Relaxed structures: I4/mcm Co2B(110) on P63/mmc Ru(0001)

3 cells of Co2B(110) on 7 of Ru(0001), with [1-13] along [5-4-10]; the film is strained by +2.8% and −2.8% in the plane and +0.0% along its normal. The learned potential PET-MAD placed the film on the substrate, for up to three pairs of terminations. DFT then relaxed up to 6 Å on each side of the interface, with the rest of the substrate held and the rest of the film rigid, and the same atoms of each slab alone.

The interface (24 B, 48 Co and 42 Ru atoms), relaxed in r2SCAN+rVV10:
114
Lattice="-1.3496 7.0126 0 -5.3983 -4.6751 0 0 0 38.4" pbc="T T F"
Ru -5.397 -3.118 6.505
Ru -4.048 -0.78 6.505
Ru -1.349 -0.78 6.505
Ru -5.397 1.557 6.505
Ru -2.698 1.557 6.505
Ru -4.048 3.895 6.505
Ru -1.349 3.895 6.505
Ru -5.398 -1.558 8.557
Ru -2.699 -1.558 8.557
Ru -4.049 0.779 8.557
Ru -1.349 0.78 8.557
Ru -5.398 3.117 8.557
Ru -2.699 3.117 8.557
Ru -1.349 5.455 8.557
Ru -5.399 -3.118 10.709
Ru -4.049 -0.78 10.709
Ru -1.35 -0.78 10.709
Ru -5.399 1.557 10.709
Ru -2.7 1.557 10.709
Ru -4.049 3.895 10.709
Ru -1.35 3.895 10.709
Ru -5.388 -1.561 12.857
Ru -2.701 -1.565 12.857
Ru -4.055 0.781 12.861
Ru -1.358 0.782 12.854
Ru -5.389 3.099 12.854
Ru -2.701 3.115 12.858
Ru -1.333 5.456 12.854
Ru -5.376 -3.142 14.943
Ru -1.328 -0.788 14.932
Ru -4.03 -0.764 14.985
Ru -5.382 1.548 15.046
Ru -2.717 1.561 14.99
Ru -4.053 3.881 14.982
Ru -1.338 3.894 14.95
Ru -5.403 -1.613 16.981
Ru -2.655 -1.539 16.992
Ru -1.318 0.808 16.992
Ru -2.648 3.112 17.062
Ru -1.376 5.408 17.079
Ru -5.408 3.132 17.173
Ru -4.028 0.749 17.258
Co -1.254 -0.4 19.104
Co -1.663 2.03 19.123
Co -3.145 -1.919 19.22
Co -5.281 -0.97 19.218
Co -5.722 1.34 19.177
Co -3.884 2.8 19.187
Co -2.129 4.369 20.046
Co -4.864 -3.418 20.071
Co -3.467 0.477 20.102
B -2.143 -1.091 20.884
B -5.492 0.157 20.926
B -1.462 0.842 20.85
B -4.821 2.047 20.927
B -0.78 2.803 20.886
B -4.159 3.96 20.925
Co -2.783 2.427 21.437
Co -1.473 6.324 21.43
Co -4.175 -1.47 21.458
Co -2.348 0.082 22.601
Co -4.598 0.873 22.628
Co -0.566 1.644 22.6
Co -5.055 3.205 22.623
Co -0.994 3.983 22.604
Co -3.256 4.761 22.607
Co -4.153 -1.471 23.776
Co -2.796 2.424 23.764
Co -1.457 6.321 23.763
B -2.128 -1.081 24.363
B -5.502 0.087 24.363
B -1.453 0.867 24.363
B -4.827 2.035 24.363
B -0.778 2.815 24.363
B -4.152 3.983 24.363
Co -4.827 -3.419 24.93
Co -3.477 0.477 24.93
Co -2.128 4.373 24.93
Co -3.015 -1.865 26.101
Co -5.289 -1.077 26.101
Co -1.24 -0.298 26.101
Co -5.715 1.252 26.101
Co -1.666 2.031 26.101
Co -3.939 2.819 26.101
Co -4.827 -3.419 27.272
Co -3.477 0.477 27.272
Co -2.128 4.373 27.272
B -2.128 -1.081 27.839
B -5.502 0.087 27.839
B -1.453 0.867 27.839
B -4.827 2.035 27.839
B -0.778 2.815 27.839
B -4.152 3.983 27.839
Co -4.152 -1.471 28.406
Co -2.803 2.425 28.406
Co -1.453 6.321 28.406
Co -2.341 0.083 29.577
Co -4.614 0.871 29.577
Co -0.565 1.65 29.577
Co -5.04 3.2 29.577
Co -0.991 3.979 29.577
Co -3.264 4.767 29.577
Co -4.152 -1.471 30.748
Co -2.803 2.425 30.748
Co -1.453 6.321 30.748
B -2.128 -1.081 31.315
B -5.502 0.087 31.315
B -1.453 0.867 31.315
B -4.827 2.035 31.315
B -0.778 2.815 31.315
B -4.152 3.983 31.315
Co -4.827 -3.419 31.882
Co -3.477 0.477 31.882
Co -2.128 4.373 31.882

The strained slab of I4/mcm Co2B(110) alone (24 B and 48 Co atoms), relaxed in r2SCAN+rVV10:
72
Lattice="-1.3496 7.0126 0 -5.3983 -4.6751 0 0 0 25.92" pbc="T T F"
Co -5.27 -1.087 6.625
Co -1.222 -0.308 6.625
Co -3.921 2.809 6.625
Co -3.042 -1.859 6.694
Co -5.741 1.257 6.694
Co -1.692 2.036 6.694
Co -4.833 -3.421 7.565
Co -3.483 0.475 7.565
Co -2.134 4.371 7.565
B -2.118 -1.083 8.346
B -5.495 0.075 8.346
B -1.447 0.855 8.346
B -4.817 2.034 8.346
B -0.768 2.813 8.346
B -4.146 3.971 8.346
Co -4.144 -1.478 8.92
Co -2.794 2.418 8.92
Co -1.445 6.314 8.92
Co -2.344 0.08 10.055
Co -4.584 0.857 10.062
Co -0.535 1.636 10.062
Co -5.043 3.197 10.055
Co -0.994 3.976 10.055
Co -3.235 4.752 10.062
Co -4.135 -1.481 11.231
Co -2.785 2.415 11.231
Co -1.436 6.311 11.231
B -2.115 -1.09 11.807
B -5.489 0.079 11.807
B -1.44 0.858 11.807
B -4.814 2.027 11.807
B -0.765 2.806 11.807
B -4.139 3.975 11.807
Co -4.814 -3.427 12.374
Co -3.464 0.469 12.374
Co -2.115 4.365 12.374
Co -3.002 -1.873 13.546
Co -5.276 -1.086 13.546
Co -1.227 -0.306 13.546
Co -5.702 1.244 13.546
Co -1.653 2.023 13.546
Co -3.926 2.81 13.546
Co -4.814 -3.427 14.717
Co -3.464 0.469 14.717
Co -2.115 4.365 14.717
B -2.115 -1.09 15.284
B -5.489 0.079 15.284
B -1.44 0.858 15.284
B -4.814 2.027 15.284
B -0.765 2.806 15.284
B -4.139 3.975 15.284
Co -4.139 -1.479 15.85
Co -2.789 2.417 15.85
Co -1.44 6.313 15.85
Co -2.328 0.075 17.022
Co -4.601 0.862 17.022
Co -0.552 1.642 17.022
Co -5.027 3.192 17.022
Co -0.978 3.971 17.022
Co -3.251 4.758 17.022
Co -4.139 -1.479 18.193
Co -2.789 2.417 18.193
Co -1.44 6.313 18.193
B -2.115 -1.09 18.76
B -5.489 0.079 18.76
B -1.44 0.858 18.76
B -4.814 2.027 18.76
B -0.765 2.806 18.76
B -4.139 3.975 18.76
Co -4.814 -3.427 19.327
Co -3.464 0.469 19.327
Co -2.115 4.365 19.327

The interface (24 B, 48 Co and 42 Ru atoms), relaxed in r2SCAN+rVV10:
114
Lattice="-1.3496 7.0126 0 -5.3983 -4.6751 0 0 0 38.4" pbc="T T F"
Ru -5.397 -3.118 6.625
Ru -4.048 -0.78 6.625
Ru -1.349 -0.78 6.625
Ru -5.397 1.557 6.625
Ru -2.698 1.557 6.625
Ru -4.048 3.895 6.625
Ru -1.349 3.895 6.625
Ru -5.398 -1.558 8.677
Ru -2.699 -1.558 8.677
Ru -4.049 0.779 8.677
Ru -1.349 0.78 8.677
Ru -5.398 3.117 8.677
Ru -2.699 3.117 8.677
Ru -1.349 5.455 8.677
Ru -5.399 -3.118 10.829
Ru -4.049 -0.78 10.829
Ru -1.35 -0.78 10.829
Ru -5.399 1.557 10.829
Ru -2.7 1.557 10.829
Ru -4.049 3.895 10.829
Ru -1.35 3.895 10.829
Ru -5.419 -1.571 12.982
Ru -2.701 -1.57 12.976
Ru -4.055 0.787 12.976
Ru -1.34 0.781 12.975
Ru -5.405 3.117 12.997
Ru -2.697 3.129 12.987
Ru -1.336 5.442 12.988
Ru -4.084 -0.782 15.038
Ru -1.328 -0.805 15.058
Ru -5.394 1.581 15.121
Ru -2.678 1.584 15.066
Ru -4.062 3.866 15.112
Ru -5.368 -3.133 15.163
Ru -1.356 3.895 15.2
Ru -2.722 -1.506 17.048
Ru -3.965 0.735 17.084
Ru -1.413 0.715 17.1
Ru -5.357 -1.481 17.247
Ru -2.648 3.056 17.337
Ru -1.411 5.446 17.294
Ru -5.424 3.162 17.617
Co -4.972 0.928 19.113
Co -0.813 1.731 19.11
Co -3.457 4.741 19.109
B -2.865 1.286 19.322
B -4.192 -2.53 19.423
B -3.536 -0.642 19.36
B -6.28 2.461 19.506
B -2.152 3.222 19.533
B -1.514 5.201 19.566
Co -1.55 -0.249 20.105
Co -4.192 2.832 20.149
Co -5.509 -1.026 20.159
Co -5.102 -3.366 21.282
Co -3.294 -1.813 21.269
Co -3.749 0.527 21.256
Co -6.011 1.311 21.318
Co -1.951 2.068 21.289
Co -2.393 4.408 21.313
Co -1.516 -0.251 22.437
Co -5.539 -1.039 22.463
Co -4.199 2.857 22.456
B -4.195 -2.592 23.029
B -3.526 -0.638 23.029
B -2.856 1.294 23.038
B -6.231 2.475 23.035
B -2.171 3.241 23.038
B -1.504 5.201 23.041
Co -4.875 0.914 23.62
Co -0.825 1.688 23.613
Co -3.526 4.81 23.611
Co -4.413 -1.43 24.776
Co -2.638 0.137 24.776
Co -3.063 2.466 24.776
Co -5.337 3.254 24.776
Co -1.288 4.033 24.776
Co -1.714 6.362 24.776
Co -4.875 0.912 25.947
Co -0.826 1.691 25.947
Co -3.525 4.808 25.947
B -4.2 -2.594 26.514
B -3.525 -0.646 26.514
B -2.85 1.302 26.514
B -6.224 2.47 26.514
B -2.175 3.25 26.514
B -1.501 5.198 26.514
Co -5.55 -1.036 27.08
Co -1.501 -0.257 27.08
Co -4.2 2.86 27.08
Co -5.088 -3.378 28.252
Co -3.312 -1.811 28.252
Co -3.738 0.518 28.252
Co -6.011 1.306 28.252
Co -1.963 2.085 28.252
Co -2.388 4.414 28.252
Co -5.55 -1.036 29.423
Co -1.501 -0.257 29.423
Co -4.2 2.86 29.423
B -4.2 -2.594 29.99
B -3.525 -0.646 29.99
B -2.85 1.302 29.99
B -6.224 2.47 29.99
B -2.175 3.25 29.99
B -1.501 5.198 29.99
Co -4.875 0.912 30.556
Co -0.826 1.691 30.556
Co -3.525 4.808 30.556
Co -4.413 -1.43 31.728
Co -2.638 0.137 31.728
Co -3.063 2.466 31.728
Co -5.337 3.254 31.728
Co -1.288 4.033 31.728
Co -1.714 6.362 31.728

The strained slab of I4/mcm Co2B(110) alone (24 B and 48 Co atoms), relaxed in r2SCAN+rVV10:
72
Lattice="-1.3496 7.0126 0 -5.3983 -4.6751 0 0 0 25.92" pbc="T T F"
Co -4.877 0.902 6.633
Co -0.829 1.681 6.633
Co -3.528 4.798 6.633
B -4.201 -2.594 7.164
B -3.524 -0.647 7.165
B -2.851 1.302 7.164
B -6.223 2.469 7.165
B -2.175 3.249 7.165
B -1.502 5.198 7.164
Co -5.551 -1.039 7.712
Co -1.502 -0.26 7.712
Co -4.201 2.857 7.712
Co -5.101 -3.373 8.897
Co -3.298 -1.816 8.897
Co -3.751 0.523 8.897
Co -5.997 1.301 8.897
Co -1.949 2.08 8.897
Co -2.402 4.419 8.897
Co -5.547 -1.029 10.043
Co -1.498 -0.249 10.043
Co -4.197 2.867 10.043
B -4.198 -2.591 10.636
B -3.525 -0.642 10.636
B -2.848 1.305 10.636
B -6.224 2.474 10.636
B -2.175 3.253 10.636
B -1.498 5.201 10.636
Co -4.872 0.919 11.214
Co -0.823 1.699 11.214
Co -3.522 4.815 11.214
Co -4.412 -1.429 12.374
Co -2.637 0.138 12.374
Co -3.062 2.467 12.374
Co -5.336 3.255 12.374
Co -1.287 4.034 12.374
Co -1.713 6.363 12.374
Co -4.874 0.913 13.546
Co -0.825 1.692 13.546
Co -3.524 4.809 13.546
B -4.199 -2.593 14.113
B -3.524 -0.645 14.113
B -2.85 1.303 14.113
B -6.224 2.471 14.113
B -2.175 3.25 14.113
B -1.5 5.198 14.113
Co -5.549 -1.035 14.679
Co -1.5 -0.256 14.679
Co -4.199 2.861 14.679
Co -5.087 -3.377 15.85
Co -3.311 -1.81 15.85
Co -3.737 0.519 15.85
Co -6.011 1.307 15.85
Co -1.962 2.086 15.85
Co -2.388 4.415 15.85
Co -5.549 -1.035 17.022
Co -1.5 -0.256 17.022
Co -4.199 2.861 17.022
B -4.199 -2.593 17.588
B -3.524 -0.645 17.588
B -2.85 1.303 17.588
B -6.224 2.471 17.588
B -2.175 3.25 17.588
B -1.5 5.198 17.588
Co -4.874 0.913 18.155
Co -0.825 1.692 18.155
Co -3.524 4.809 18.155
Co -4.412 -1.429 19.327
Co -2.637 0.138 19.327
Co -3.062 2.467 19.327
Co -5.336 3.255 19.327
Co -1.287 4.034 19.327
Co -1.713 6.363 19.327
